Relaxed point defects in La2Cu3Ir (R-3m)

Each is one defect in a periodic cell, named by the atoms that it adds and removes. Nearby atoms may have rearranged, and its site needn't be the most stable one. Unless it was free, the lattice is the bulk crystal's, which may come from another functional.

One La vacancy (Cu24Ir8La15), relaxed in r2SCAN:
47
Lattice="5.2989 9.1779 0 5.2989 -9.1779 0 0 24.4745 -8.9873" pbc="T T T"
La 5.299 27.534 -8.473
La 5.299 18.533 -8.342
La 2.803 22.856 -8.342
La 7.795 22.856 -8.342
Cu 5.299 13.768 -6.84
Cu 3.975 16.061 -6.84
Cu 6.623 16.061 -6.84
Cu 2.649 18.36 -6.751
Cu 7.948 18.36 -6.751
Cu 1.328 20.648 -6.751
Cu 9.27 20.648 -6.751
Cu 3.978 25.237 -6.751
Cu 6.62 25.237 -6.751
Cu 4.017 20.675 -6.713
Cu 6.581 20.675 -6.713
Cu 5.299 22.895 -6.713
La 5.299 9.178 -4.964
La 3.17 14.067 -4.815
La 7.428 14.067 -4.815
La 5.299 17.755 -4.815
Ir 2.715 7.686 -4.486
Ir 7.883 7.686 -4.486
Ir 5.299 12.161 -4.486
Ir 5.299 21.415 -4.516
La 5.299 5.979 -4.089
La 2.528 10.778 -4.089
La 8.069 10.778 -4.089
Cu 5.299 1.525 -2.27
Cu 3.971 3.826 -2.27
Cu 6.627 3.826 -2.27
Cu 2.729 6.189 -2.212
Cu 7.869 6.189 -2.212
Cu 1.426 8.447 -2.212
Cu 3.999 8.427 -2.227
Cu 6.599 8.427 -2.227
Cu 9.172 8.447 -2.212
Cu 5.299 10.679 -2.227
Cu 3.995 12.898 -2.212
Cu 6.602 12.898 -2.212
La 5.299 -3.059 -0.987
La 2.617 1.511 -0.535
La 7.981 1.511 -0.535
La 5.299 6.156 -0.535
Ir 5.299 0.002 -0.018
Ir 2.651 4.588 -0.018
Ir 7.947 4.588 -0.018
Ir 5.299 9.178 -0.012
